Relaxed structures from a DFT study of these cases:
- HfI4 adsorbed on a full inhibitor layer of butanethiol (bound by BuSH → C4H9S* + ½ H2; 5.7 per nm²) on bare Ru(0001)
- the reaction [C4H9S]* + HfI4 → I* + [C4H9S]HfI3 at a full inhibitor layer of butanethiol (bound by BuSH → C4H9S* + ½ H2; 5.7 per nm²) on bare Ru(0001)
- HfI4 adsorbed on a full inhibitor layer of butanethiol (bound by BuSH → C4H9S* + ½ H2; 5.7 per nm²), less one molecule per cell, on bare Ru(0001)
- the reaction [C4H9S]* + HfI4 → I* + [C4H9S]HfI3 at a full inhibitor layer of butanethiol (bound by BuSH → C4H9S* + ½ H2; 5.7 per nm²), less one molecule per cell, on bare Ru(0001)
- the reaction HfI4 → HfI3* + I* at a full inhibitor layer of butanethiol (bound by BuSH → C4H9S* + ½ H2; 5.7 per nm²), less one molecule per cell, on bare Ru(0001)

They can include metastable forms and reference structures, such as a clean host or a free molecule. Learned potentials proposed many of the starting structures, and made any amorphous part.

A slab (C36H81HfI4Ru100S9), relaxed in r2SCAN+rVV10 with the first 50 atoms held:
231
Lattice="13.485 0 0 -6.7425 11.6784 0 0 0 32.5" pbc="T T F"
Ru 0 1.557 6
Ru 2.697 1.557 6
Ru 5.394 1.557 6
Ru 8.091 1.557 6
Ru 10.788 1.557 6
Ru -1.349 3.893 6
Ru 1.348 3.893 6
Ru 4.045 3.893 6
Ru 6.742 3.893 6
Ru 9.439 3.893 6
Ru -2.697 6.229 6
Ru 0 6.229 6
Ru 2.697 6.229 6
Ru 5.394 6.229 6
Ru 8.091 6.229 6
Ru -4.046 8.564 6
Ru -1.349 8.564 6
Ru 1.348 8.564 6
Ru 4.045 8.564 6
Ru 6.742 8.564 6
Ru -5.394 10.9 6
Ru -2.697 10.9 6
Ru 0 10.9 6
Ru 2.697 10.9 6
Ru 5.394 10.9 6
Ru 1.348 0.779 8.126
Ru 4.045 0.779 8.126
Ru 6.742 0.779 8.126
Ru 9.439 0.779 8.126
Ru 12.136 0.779 8.126
Ru 0 3.114 8.126
Ru 2.697 3.114 8.126
Ru 5.394 3.114 8.126
Ru 8.091 3.114 8.126
Ru 10.788 3.114 8.126
Ru -1.349 5.45 8.126
Ru 1.348 5.45 8.126
Ru 4.045 5.45 8.126
Ru 6.742 5.45 8.126
Ru 9.439 5.45 8.126
Ru -2.697 7.786 8.126
Ru 0 7.786 8.126
Ru 2.697 7.786 8.126
Ru 5.394 7.786 8.126
Ru 8.091 7.786 8.126
Ru -4.046 10.121 8.126
Ru -1.349 10.121 8.126
Ru 1.348 10.121 8.126
Ru 4.045 10.121 8.126
Ru 6.742 10.121 8.126
Ru 5.387 1.556 10.238
Ru 8.086 1.551 10.239
Ru 10.784 1.559 10.237
Ru -1.358 3.895 10.247
Ru 6.734 3.9 10.244
Ru -2.701 6.235 10.232
Ru -0.009 6.223 10.233
Ru 8.089 6.23 10.243
Ru -4.05 8.569 10.24
Ru -1.347 8.557 10.244
Ru 1.354 8.555 10.248
Ru 4.052 8.564 10.236
Ru -2.708 10.903 10.239
Ru 0.004 10.904 10.246
Ru 2.702 10.899 10.231
Ru 0.011 1.554 10.257
Ru 2.69 1.568 10.252
Ru 1.357 3.883 10.25
Ru 4.041 3.893 10.255
Ru 9.445 3.895 10.251
Ru 2.697 6.231 10.259
Ru 5.4 6.241 10.253
Ru 6.736 8.571 10.27
Ru -5.392 10.904 10.266
Ru 5.399 10.899 10.257
Ru 1.351 0.785 12.346
Ru 4.054 0.775 12.294
Ru 6.768 0.775 12.316
Ru 9.432 0.768 12.289
Ru 12.128 0.78 12.312
Ru -0.007 3.137 12.317
Ru 5.396 3.095 12.313
Ru 10.775 3.113 12.316
Ru 8.07 3.151 12.295
Ru -1.336 5.439 12.303
Ru 4.047 5.424 12.315
Ru 9.41 5.436 12.323
Ru 1.332 5.479 12.296
Ru 6.754 5.464 12.284
Ru -2.681 7.747 12.31
Ru 0.006 7.795 12.319
Ru 2.703 7.772 12.324
Ru 8.088 7.777 12.319
Ru -4.019 10.121 12.328
Ru -1.338 10.117 12.3
Ru 1.342 10.132 12.313
Ru 4.044 10.115 12.314
Ru 2.686 3.147 12.355
Ru 5.426 7.772 12.353
Ru 6.748 10.176 12.352
S -4.029 8.492 14.023
S 4.021 8.573 14.03
S 0.015 9.323 14.044
S 5.357 1.504 14.056
S 10.665 1.558 14.054
S -0.161 4.612 14.12
S 3.59 4.3 14.295
S 8.492 4.404 14.254
S -5.874 11.327 14.325
H 6.216 4.639 15.11
H 7.069 6.193 15.121
H 2.062 5.998 15.21
H 8.668 1.323 15.339
H -0.08 1.649 15.299
H -2.214 4.275 15.295
C 7.165 5.127 15.348
H 3.498 1.738 15.497
C -0.05 0.608 15.626
C 9.721 1.219 15.616
C -1.204 4.504 15.639
C 2.841 5.349 15.617
H 12.41 0.233 15.666
C 4.482 1.293 15.668
H 4.352 0.212 15.781
H 9.928 0.166 15.827
C -4.531 8.219 15.772
H 7.88 8.42 15.775
C 3.82 8.86 15.846
H 3.692 5.97 15.921
H -1.593 6.592 15.862
H 9.119 7.151 15.944
C 0.151 9.136 15.866
H 3.182 9.744 15.918
H 1.001 8.47 16.032
H 5.729 9.807 15.958
H -0.461 11.155 16.117
H -0.818 3.656 16.211
H 3.275 8 16.24
H -0.759 8.616 16.172
H 1.258 10.92 16.297
C -1.141 5.782 16.446
H 9.858 3.151 16.504
H 1.393 4.055 16.543
H 5.727 8.13 16.458
C 5.16 9.064 16.524
H -3.959 10.135 16.537
C 0.286 10.484 16.545
H -0.093 6.059 16.608
H 5.221 3.015 16.698
C 5.202 1.928 16.838
C 10.102 2.118 16.765
C 2.358 4.514 16.789
C 7.581 4.884 16.791
H -2.738 8.888 16.761
C -3.816 9.08 16.792
H 1.685 0.816 16.876
H 6.248 1.6 16.862
H 11.181 2.079 16.931
H 8.623 5.202 16.925
C 0.658 0.44 16.96
H 3.055 3.685 16.958
H 7.565 3.808 16.998
H -5.997 11.05 17.193
H -2.923 5.597 17.644
H 6.734 6.69 17.559
H 5.665 5.306 17.682
C -1.839 5.63 17.798
C 6.71 5.621 17.798
H 8.292 1.761 17.874
H -0.102 2.223 17.899
H 1.667 6.239 17.884
C 9.375 1.738 18.049
C 5.019 9.493 17.986
H 4.373 10.379 18.038
C -0.053 1.148 18.112
H 3.454 1.823 18.084
C 2.256 5.333 18.073
C 0.112 10.418 18.061
H 12.395 0.797 18.166
C 4.519 1.572 18.155
H -1.573 4.662 18.239
C -4.366 8.792 18.189
H 8.031 8.926 18.169
H 4.562 0.487 18.295
H 9.617 0.705 18.327
H 3.26 5.682 18.344
H -1.67 7.725 18.335
H -0.885 10.024 18.288
H -4.2 7.735 18.429
H 1.158 8.546 18.419
H 5.995 9.82 18.357
H 0.134 11.438 18.46
H 3.506 8.038 18.565
H 2.168 9.985 18.562
C -1.482 6.742 18.773
C 1.172 9.583 18.762
H 9.534 3.718 18.915
H 5.159 7.543 18.913
C 4.48 8.397 18.897
H 0.632 4.239 19.011
H -0.423 6.698 19.038
H -3.91 10.729 19.039
C 9.743 2.68 19.182
C 1.653 4.557 19.235
C 7.172 5.413 19.235
H 5.029 3.365 19.259
C -3.767 9.672 19.274
H 1.667 1.231 19.435
H 6.196 2.055 19.447
C 5.129 2.28 19.355
H 10.808 2.606 19.414
H 2.237 3.658 19.449
H 8.188 5.794 19.374
H -2.694 9.497 19.383
C 0.62 0.92 19.458
H 7.181 4.355 19.5
H -2.06 6.673 19.698
H -6.147 11.541 19.732
H 1.029 9.575 19.844
H 6.526 5.929 19.948
H 4.366 8.751 19.923
H 9.177 2.455 20.089
H 1.621 5.157 20.147
H -4.23 9.48 20.244
H 0.123 1.481 20.252
H 4.647 1.981 20.288
I 3.961 11.467 21.519
I -1.435 3.927 22.131
I 7.837 2.847 22.898
Hf 10.378 2.013 22.976
I 10.993 1.43 25.497

A slab (C36H81HfI4Ru100S9), relaxed in r2SCAN+rVV10 with the first 50 atoms held:
231
Lattice="13.485 0 0 -6.7425 11.6784 0 0 0 32.5" pbc="T T F"
Ru 0 1.557 6
Ru 2.697 1.557 6
Ru 5.394 1.557 6
Ru 8.091 1.557 6
Ru 10.788 1.557 6
Ru -1.349 3.893 6
Ru 1.348 3.893 6
Ru 4.045 3.893 6
Ru 6.742 3.893 6
Ru 9.439 3.893 6
Ru -2.697 6.229 6
Ru 0 6.229 6
Ru 2.697 6.229 6
Ru 5.394 6.229 6
Ru 8.091 6.229 6
Ru -4.046 8.564 6
Ru -1.349 8.564 6
Ru 1.348 8.564 6
Ru 4.045 8.564 6
Ru 6.742 8.564 6
Ru -5.394 10.9 6
Ru -2.697 10.9 6
Ru 0 10.9 6
Ru 2.697 10.9 6
Ru 5.394 10.9 6
Ru 1.348 0.779 8.126
Ru 4.045 0.779 8.126
Ru 6.742 0.779 8.126
Ru 9.439 0.779 8.126
Ru 12.136 0.779 8.126
Ru 0 3.114 8.126
Ru 2.697 3.114 8.126
Ru 5.394 3.114 8.126
Ru 8.091 3.114 8.126
Ru 10.788 3.114 8.126
Ru -1.349 5.45 8.126
Ru 1.348 5.45 8.126
Ru 4.045 5.45 8.126
Ru 6.742 5.45 8.126
Ru 9.439 5.45 8.126
Ru -2.697 7.786 8.126
Ru 0 7.786 8.126
Ru 2.697 7.786 8.126
Ru 5.394 7.786 8.126
Ru 8.091 7.786 8.126
Ru -4.046 10.121 8.126
Ru -1.349 10.121 8.126
Ru 1.348 10.121 8.126
Ru 4.045 10.121 8.126
Ru 6.742 10.121 8.126
Ru 5.387 1.556 10.236
Ru 8.087 1.552 10.238
Ru 10.783 1.559 10.236
Ru -1.358 3.895 10.247
Ru 1.359 3.882 10.249
Ru 6.734 3.9 10.244
Ru 9.447 3.896 10.25
Ru -2.701 6.235 10.231
Ru -0.009 6.223 10.231
Ru 8.09 6.23 10.243
Ru -4.051 8.57 10.239
Ru -1.345 8.557 10.243
Ru 1.355 8.554 10.249
Ru 4.053 8.564 10.235
Ru -2.707 10.902 10.238
Ru 0.005 10.905 10.245
Ru 2.702 10.9 10.231
Ru 0.012 1.555 10.257
Ru 2.691 1.569 10.251
Ru 4.041 3.892 10.254
Ru 2.697 6.232 10.258
Ru 5.4 6.242 10.252
Ru 6.737 8.571 10.27
Ru -5.391 10.904 10.266
Ru 5.399 10.898 10.256
Ru 1.353 0.785 12.346
Ru 4.053 0.772 12.294
Ru 6.772 0.775 12.315
Ru 9.432 0.767 12.29
Ru 12.128 0.78 12.311
Ru -0.004 3.139 12.317
Ru 5.398 3.097 12.313
Ru 10.777 3.114 12.316
Ru 8.073 3.153 12.295
Ru -1.337 5.438 12.304
Ru 4.048 5.422 12.313
Ru 9.412 5.434 12.324
Ru 1.332 5.478 12.295
Ru 6.752 5.465 12.283
Ru -2.679 7.747 12.309
Ru 0.008 7.794 12.319
Ru 2.704 7.771 12.324
Ru 8.088 7.775 12.32
Ru -4.018 10.122 12.328
Ru -1.337 10.117 12.299
Ru 1.343 10.131 12.313
Ru 4.046 10.114 12.314
Ru 2.688 3.146 12.354
Ru 5.428 7.77 12.353
Ru 6.749 10.177 12.352
S 5.363 1.501 14.047
S -4.026 8.492 14.02
S 4.023 8.572 14.028
S 0.017 9.319 14.043
S 10.671 1.558 14.054
S -0.16 4.613 14.118
S 3.596 4.297 14.293
S 8.506 4.399 14.259
S -5.875 11.329 14.326
H 6.228 4.64 15.111
H 7.082 6.194 15.115
H 2.071 6 15.205
H 8.673 1.312 15.337
H -0.106 1.652 15.28
H -2.199 4.259 15.312
C 7.178 5.129 15.346
H 3.52 1.742 15.505
C -0.048 0.618 15.625
C 9.725 1.21 15.615
C -1.187 4.492 15.647
C 2.858 5.36 15.611
H 12.422 0.221 15.692
C 4.503 1.291 15.666
H 4.369 0.211 15.78
H 9.937 0.157 15.822
C -4.513 8.218 15.774
H 7.896 8.408 15.784
C 3.841 8.863 15.845
H 3.709 5.989 15.897
H -1.587 6.576 15.889
H 9.149 7.153 15.949
C 0.163 9.119 15.865
H 3.198 9.744 15.92
H 5.753 9.809 15.922
H 1.016 8.455 16.022
H -0.462 11.131 16.136
H -0.79 3.642 16.209
H 3.305 8.002 16.25
H -0.744 8.594 16.172
H 1.261 10.908 16.294
H 9.862 3.138 16.51
C -1.125 5.764 16.463
H 5.752 8.143 16.458
C 5.186 9.08 16.508
H -3.948 10.142 16.522
H 1.431 4.065 16.568
H -0.078 6.046 16.619
C 0.295 10.464 16.552
H 5.258 3.009 16.691
H 1.703 0.889 16.84
H 6.282 1.589 16.842
C 5.237 1.922 16.829
C 10.101 2.104 16.77
C 2.393 4.538 16.799
C 7.59 4.895 16.792
H -2.722 8.902 16.758
C -3.801 9.09 16.786
C 0.688 0.488 16.949
H 11.179 2.061 16.945
H 8.627 5.225 16.93
H 3.101 3.72 16.975
H 7.585 3.819 17.001
H -5.935 11.104 17.195
H 6.714 6.691 17.549
H 5.667 5.291 17.681
H -2.897 5.54 17.667
C -1.814 5.6 17.818
C 6.707 5.624 17.795
H 8.281 1.747 17.859
H -0.098 2.264 17.883
H 1.676 6.266 17.871
C 9.361 1.722 18.046
C 5.056 9.54 17.962
H 4.395 10.416 17.998
C -0.019 1.193 18.106
H 3.502 1.826 18.091
C 2.291 5.378 18.068
C 0.139 10.388 18.069
H 12.439 0.818 18.185
C 4.565 1.567 18.152
C -4.351 8.813 18.185
H 8.046 8.952 18.164
H 4.602 0.481 18.288
H 9.599 0.686 18.322
H -1.523 4.639 18.261
H 3.29 5.756 18.317
H -1.691 7.699 18.346
H 6.03 9.893 18.315
H -0.848 9.977 18.305
H -4.191 7.756 18.43
H 1.216 8.531 18.413
H 2.208 9.984 18.543
H 0.149 11.407 18.471
H 3.582 8.061 18.579
C -1.48 6.723 18.788
C 1.22 9.569 18.755
H 9.506 3.697 18.923
H 5.248 7.623 18.943
C 4.545 8.457 18.902
H 0.716 4.244 19.041
H -3.878 10.751 19.023
H -0.419 6.704 19.053
C 9.715 2.659 19.188
C 7.171 5.434 19.233
C 5.19 2.266 19.35
H 5.093 3.352 19.26
C 1.724 4.611 19.253
C -3.747 9.695 19.266
C 0.685 0.996 19.441
H 1.725 1.328 19.393
H 6.257 2.037 19.429
H 10.78 2.588 19.425
H 8.18 5.835 19.371
H -2.677 9.509 19.379
H 2.346 3.743 19.489
H 7.2 4.378 19.505
H -2.056 6.645 19.713
H -6.055 11.62 19.728
H 1.091 9.559 19.84
H 6.514 5.942 19.944
H 4.419 8.835 19.918
H 9.147 2.426 20.092
H 1.67 5.234 20.149
H 0.193 1.557 20.239
H -4.216 9.515 20.236
H 4.716 1.964 20.286
I 4.139 11.522 21.531
I -1.289 4.027 21.986
Hf 10.651 2.082 22.982
I 8.097 2.863 23.072
I 11.481 1.554 25.455

A slab (C36H81HfI4Ru100S9), relaxed in r2SCAN+rVV10 with the first 50 atoms held:
231
Lattice="13.485 0 0 -6.7425 11.6784 0 0 0 32.5" pbc="T T F"
Ru 0 1.557 6
Ru 2.697 1.557 6
Ru 5.394 1.557 6
Ru 8.091 1.557 6
Ru 10.788 1.557 6
Ru -1.349 3.893 6
Ru 1.348 3.893 6
Ru 4.045 3.893 6
Ru 6.742 3.893 6
Ru 9.439 3.893 6
Ru -2.697 6.229 6
Ru 0 6.229 6
Ru 2.697 6.229 6
Ru 5.394 6.229 6
Ru 8.091 6.229 6
Ru -4.046 8.564 6
Ru -1.349 8.564 6
Ru 1.348 8.564 6
Ru 4.045 8.564 6
Ru 6.742 8.564 6
Ru -5.394 10.9 6
Ru -2.697 10.9 6
Ru 0 10.9 6
Ru 2.697 10.9 6
Ru 5.394 10.9 6
Ru 1.348 0.779 8.126
Ru 4.045 0.779 8.126
Ru 6.742 0.779 8.126
Ru 9.439 0.779 8.126
Ru 12.136 0.779 8.126
Ru 0 3.114 8.126
Ru 2.697 3.114 8.126
Ru 5.394 3.114 8.126
Ru 8.091 3.114 8.126
Ru 10.788 3.114 8.126
Ru -1.349 5.45 8.126
Ru 1.348 5.45 8.126
Ru 4.045 5.45 8.126
Ru 6.742 5.45 8.126
Ru 9.439 5.45 8.126
Ru -2.697 7.786 8.126
Ru 0 7.786 8.126
Ru 2.697 7.786 8.126
Ru 5.394 7.786 8.126
Ru 8.091 7.786 8.126
Ru -4.046 10.121 8.126
Ru -1.349 10.121 8.126
Ru 1.348 10.121 8.126
Ru 4.045 10.121 8.126
Ru 6.742 10.121 8.126
Ru -0.007 1.537 10.25
Ru 2.688 1.553 10.245
Ru -1.361 3.889 10.232
Ru 1.351 3.892 10.239
Ru 4.042 3.891 10.224
Ru 9.434 3.875 10.25
Ru -2.692 6.22 10.247
Ru -0.009 6.223 10.216
Ru 2.679 6.239 10.233
Ru 5.401 6.243 10.206
Ru 8.087 6.246 10.24
Ru -4.047 8.568 10.239
Ru 4.051 8.567 10.225
Ru 0.003 10.922 10.247
Ru 8.102 1.548 10.271
Ru 10.799 1.546 10.268
Ru 5.395 1.555 10.266
Ru 6.743 3.885 10.25
Ru -1.321 8.558 10.266
Ru 1.333 8.563 10.255
Ru 6.75 8.575 10.254
Ru -5.387 10.897 10.28
Ru -2.704 10.895 10.268
Ru 2.709 10.907 10.255
Ru 5.396 10.908 10.263
Ru 1.355 0.798 12.313
Ru 4.049 0.762 12.324
Ru 12.115 0.77 12.342
Ru -0.002 3.082 12.268
Ru 5.399 3.133 12.305
Ru 8.063 3.145 12.322
Ru 10.807 3.12 12.322
Ru 2.718 3.154 12.291
Ru -1.356 5.433 12.284
Ru 1.375 5.444 12.29
Ru 9.437 5.441 12.291
Ru 4.052 5.465 12.258
Ru 6.759 5.466 12.287
Ru -2.704 7.771 12.287
Ru 2.723 7.766 12.291
Ru 5.433 7.753 12.284
Ru 8.108 7.803 12.321
Ru -4.037 10.127 12.333
Ru -1.343 10.143 12.294
Ru 1.322 10.13 12.287
Ru 4.054 10.11 12.327
Ru 9.457 0.739 12.385
Ru 6.701 0.797 12.356
Ru 6.748 10.172 12.376
Ru 0.012 7.807 12.501
S -0.063 6.067 14.023
S 4.094 8.416 13.986
S 3.938 4.081 14.055
S 7.848 4.642 14.127
S -3.966 8.41 14.072
S 0.239 9.388 14.171
S 5.214 0.951 14.328
S 9.64 0.228 14.725
I 0.849 2.185 14.668
S 6.369 10.65 14.747
I 10.861 3.5 14.956
H 7.997 1.846 15.08
H -4.782 10.668 15.272
H 2.217 9.46 15.447
H -2.651 10.787 15.425
H 2.141 4.688 15.467
H -3.762 6.564 15.546
H 1.495 7.833 15.483
H 6.001 4.635 15.616
H 6.399 7.93 15.563
C 1.3 8.897 15.61
Hf 11.824 0.907 15.72
C 8.343 1.059 15.745
C 7.005 4.232 15.728
C 3.212 4.613 15.662
H -1.706 5.989 15.707
C -0.703 6.418 15.717
H -0.784 7.5 15.747
C -4.104 7.586 15.726
H -0.931 10.774 15.733
C -1.806 11.417 15.709
H 7.529 0.338 15.833
H 6.909 3.148 15.771
H 5.575 6.419 15.838
C 4.296 8.127 15.782
H 3.6 5.613 15.851
H 8.306 7.545 15.902
C -5.665 10.549 15.899
H 3.432 7.544 16.099
C 5.601 7.466 16.149
H 4.222 9.118 16.23
H 7.792 9.521 16.26
H 3.304 2.643 16.474
H 0.179 4.757 16.729
C 3.528 3.662 16.793
C 0.111 5.84 16.849
H 7.759 5.893 16.827
H 1.131 6.23 16.822
H -2.313 8.211 16.751
H 1.775 0.665 16.9
H 8.766 4.486 16.949
C 7.722 4.812 16.928
C -3.394 8.25 16.888
H -3.662 9.305 16.926
H 4.599 3.684 17.009
H -0.329 8.922 17.041
C 0.707 9.259 16.952
H 0.678 10.346 17.011
C 4.734 0.431 17.056
H 3.71 0.799 17.14
H 5.374 1.32 17.113
C 8.788 1.592 17.107
H 8.6 2.66 17.148
C -5.652 11.513 17.086
H 0.118 0.312 17.238
H 9.87 1.523 17.235
C 5.884 7.591 17.647
H 1.703 3.633 17.922
H 6.794 7.041 17.873
H 6.089 8.637 17.876
I -1.147 2.667 18.037
C 2.722 4.01 18.043
H 1.637 7.651 18.034
H 2.545 9.14 18.01
I 4.495 10.911 18.013
H 2.63 5.096 18.128
H -3.579 6.488 18.098
C 1.54 8.734 18.115
H -2.266 10.257 18.129
C 7.022 4.435 18.232
H 6.001 4.82 18.208
H -1.547 5.687 18.181
C -0.567 6.173 18.177
H -0.756 7.247 18.204
C -3.803 7.556 18.189
H -0.656 10.887 18.176
C -1.698 11.183 18.232
C 8.157 0.921 18.312
H 7.073 1.045 18.259
H 6.926 3.346 18.29
H 4.402 6.12 18.251
H 8.596 7.628 18.275
H 1.617 11.53 18.255
H -4.262 10.562 18.404
C -5.311 10.859 18.422
H 7.592 9.939 18.531
C 4.775 7.097 18.564
H 3.93 7.784 18.578
H 3.458 2.377 19.252
C 3.327 3.456 19.321
C 0.185 5.77 19.439
H -2.1 8.12 19.431
H 1.649 1.061 19.493
H 4.311 3.892 19.519
H 0.319 4.69 19.495
H 8.782 4.671 19.486
C 7.727 4.956 19.479
H 7.681 6.045 19.541
H 1.172 6.233 19.497
C -3.188 8.093 19.475
C 1.006 9.096 19.494
C 1.171 0.087 19.618
C 4.805 0.103 19.608
C 8.673 1.447 19.643
H 5.135 6.999 19.591
H -0.018 8.746 19.643
H 0.104 0.268 19.741
H 5.363 1.034 19.74
H 9.751 1.302 19.726
H -3.536 9.102 19.702
H 1.013 10.174 19.66
H 3.752 0.321 19.785
H 8.473 2.512 19.758
H 2.69 3.661 20.184
H -0.376 6.08 20.324
H -3.467 7.455 20.317
H 1.624 8.645 20.273
H 7.265 4.556 20.384
H -1.609 11.088 20.386
H 8.196 0.928 20.478
H -5.191 11.314 20.537

A slab (C36H81Ru100S9), relaxed in r2SCAN+rVV10 with the first 50 atoms held:
226
Lattice="13.485 0 0 -6.7425 11.6784 0 0 0 27.5" pbc="T T F"
Ru 0 1.557 6
Ru 2.697 1.557 6
Ru 5.394 1.557 6
Ru 8.091 1.557 6
Ru 10.788 1.557 6
Ru -1.349 3.893 6
Ru 1.348 3.893 6
Ru 4.045 3.893 6
Ru 6.742 3.893 6
Ru 9.439 3.893 6
Ru -2.697 6.229 6
Ru 0 6.229 6
Ru 2.697 6.229 6
Ru 5.394 6.229 6
Ru 8.091 6.229 6
Ru -4.046 8.564 6
Ru -1.349 8.564 6
Ru 1.348 8.564 6
Ru 4.045 8.564 6
Ru 6.742 8.564 6
Ru -5.394 10.9 6
Ru -2.697 10.9 6
Ru 0 10.9 6
Ru 2.697 10.9 6
Ru 5.394 10.9 6
Ru 1.348 0.779 8.126
Ru 4.045 0.779 8.126
Ru 6.742 0.779 8.126
Ru 9.439 0.779 8.126
Ru 12.136 0.779 8.126
Ru 0 3.114 8.126
Ru 2.697 3.114 8.126
Ru 5.394 3.114 8.126
Ru 8.091 3.114 8.126
Ru 10.788 3.114 8.126
Ru -1.349 5.45 8.126
Ru 1.348 5.45 8.126
Ru 4.045 5.45 8.126
Ru 6.742 5.45 8.126
Ru 9.439 5.45 8.126
Ru -2.697 7.786 8.126
Ru 0 7.786 8.126
Ru 2.697 7.786 8.126
Ru 5.394 7.786 8.126
Ru 8.091 7.786 8.126
Ru -4.046 10.121 8.126
Ru -1.349 10.121 8.126
Ru 1.348 10.121 8.126
Ru 4.045 10.121 8.126
Ru 6.742 10.121 8.126
Ru 5.393 1.55 10.235
Ru 0.004 1.554 10.245
Ru 2.694 1.551 10.232
Ru 8.081 1.558 10.234
Ru 10.782 1.563 10.246
Ru -1.348 3.899 10.233
Ru 1.347 3.892 10.233
Ru 9.432 3.884 10.242
Ru -0.009 6.236 10.247
Ru 2.699 6.232 10.244
Ru 5.411 6.227 10.242
Ru 8.088 6.224 10.25
Ru -1.344 8.566 10.242
Ru 4.05 8.56 10.22
Ru 6.733 8.572 10.236
Ru -5.395 10.898 10.241
Ru -2.698 10.892 10.246
Ru 4.054 3.884 10.253
Ru 6.747 3.898 10.262
Ru -2.692 6.221 10.257
Ru -4.042 8.565 10.253
Ru 1.363 8.567 10.258
Ru 0.002 10.904 10.258
Ru 2.72 10.897 10.266
Ru 5.381 10.876 10.288
Ru 1.362 0.779 12.309
Ru 4.067 0.793 12.294
Ru 6.759 0.783 12.325
Ru 9.443 0.798 12.307
Ru 12.144 0.793 12.299
Ru -0.008 3.102 12.3
Ru 2.656 3.098 12.312
Ru 5.425 3.135 12.328
Ru 8.113 3.123 12.284
Ru 10.762 3.125 12.316
Ru 4.055 5.416 12.321
Ru 6.728 5.435 12.303
Ru 9.386 5.437 12.326
Ru -1.316 5.466 12.334
Ru 1.383 5.459 12.31
Ru 8.1 7.749 12.306
Ru -2.696 7.789 12.333
Ru 0.004 7.781 12.285
Ru 2.67 7.767 12.32
Ru 5.44 7.751 12.309
Ru -4.013 10.135 12.331
Ru -1.337 10.07 12.328
Ru 1.309 10.103 12.331
Ru 6.779 10.11 12.334
Ru 4.042 10.161 12.568
S 5.385 1.533 14.048
S -1.332 3.842 14.032
S 4.083 8.347 13.998
S 2.673 4.664 14.061
S 9.42 6.994 14.057
S -5.402 10.966 14.073
S 10.625 0.168 14.155
S -0.004 9.837 14.262
H 1.051 7.8 15.07
H -0.715 7.705 15.237
H 8.604 0.191 15.418
C 0.157 8.351 15.379
H -2.306 11.564 15.432
H 1.425 1.123 15.592
C 1.008 0.119 15.699
H -0.083 0.198 15.727
C 4.73 0.915 15.66
C -0.849 3.284 15.722
H 0.242 3.251 15.71
H 8.167 8.091 15.734
H 6.259 9.022 15.732
C 2.881 11.605 15.701
H 3.831 1.514 15.829
H -1.221 2.259 15.778
C 2.339 5.08 15.828
C 8.871 7.258 15.787
C 4.303 8.194 15.808
H 1.257 5.211 15.906
H 2.916 10.538 15.926
H 2.813 6.053 15.959
H 4.608 7.147 15.952
H 8.308 6.351 16.066
H 3.319 8.36 16.255
H 5.049 10.154 16.31
C 5.371 9.11 16.367
H 3.939 3.848 16.548
H -3.017 8.53 16.459
H 6.587 0.401 16.58
H 10.15 1.823 16.558
H -2.676 6.809 16.611
H -1.01 5.172 16.724
C -3.463 7.562 16.724
C 10.144 0.766 16.847
C 5.694 0.987 16.822
H 2.32 3.138 16.755
C -1.378 4.147 16.845
C 2.898 4.071 16.807
H 11.012 4.201 16.799
C 0.271 8.863 16.808
H 1.032 9.652 16.848
H -5.513 10.037 16.911
C -5.181 11.078 16.908
H -4.089 11.055 16.858
H 6.005 2.025 16.997
H 11.182 0.485 17.073
S 6.422 4.956 17.054
H -0.671 9.338 17.103
H 1.566 7.286 17.488
H -0.132 6.986 17.78
H 6.099 7.696 17.785
C 0.635 7.769 17.805
C 5.701 8.715 17.806
H -2.061 11.063 17.835
H 8.303 1.043 17.907
C 5.012 0.407 18.06
C 9.276 0.582 18.089
H 1.419 1.152 18.143
H 0.017 0.109 18.229
C 1.114 0.1 18.191
H 0.158 3.484 18.198
C -0.934 3.586 18.195
C 2.884 4.629 18.229
H 3.525 5.518 18.241
C -3.958 7.579 18.169
H 8.646 8.226 18.239
H 6.492 9.369 18.179
H 2.346 11.19 18.24
H 4.101 0.982 18.258
H -1.333 2.573 18.303
H 9.18 6.574 18.429
H 1.873 4.959 18.501
H 3.749 8.047 18.506
H 4.04 9.777 18.72
C 6.65 5.304 18.825
C 4.512 8.789 18.753
H -2.559 9.056 18.92
H 4.409 3.298 18.962
H 8.577 4.375 19.018
H 7.019 6.329 18.961
H -2.026 7.387 19.125
H 10.025 2.252 19.247
C 3.403 3.62 19.242
C -2.898 8.043 19.154
C 0.796 8.3 19.223
H 0.014 11.425 19.167
C 5.884 0.387 19.307
C 9.893 1.172 19.346
H 2.761 2.735 19.286
H -2.449 4.64 19.338
H 5.678 5.268 19.332
H 1.585 9.055 19.266
H 7.241 3.33 19.44
C -1.373 4.447 19.37
H -0.864 5.413 19.359
C 7.609 4.358 19.537
C -5.075 11.141 19.458
H -3.984 11.136 19.451
H 10.871 0.728 19.555
H 6.242 1.39 19.55
H -0.126 8.765 19.578
H -5.406 10.105 19.56
H 4.819 8.604 19.784
H 1.064 7.503 19.92
H 5.329 0.012 20.17
H 9.254 1.001 20.214
H 3.45 4.047 20.246
H -3.276 8.047 20.178
H 1.341 0.004 20.348
H -1.148 3.966 20.324
C 7.793 4.717 21.008
H 8.204 5.731 21.079
H 9.683 3.69 21.314
H 6.81 4.755 21.491
H 8.267 2.736 21.749
C 8.689 3.744 21.764
H 8.812 4.038 22.809
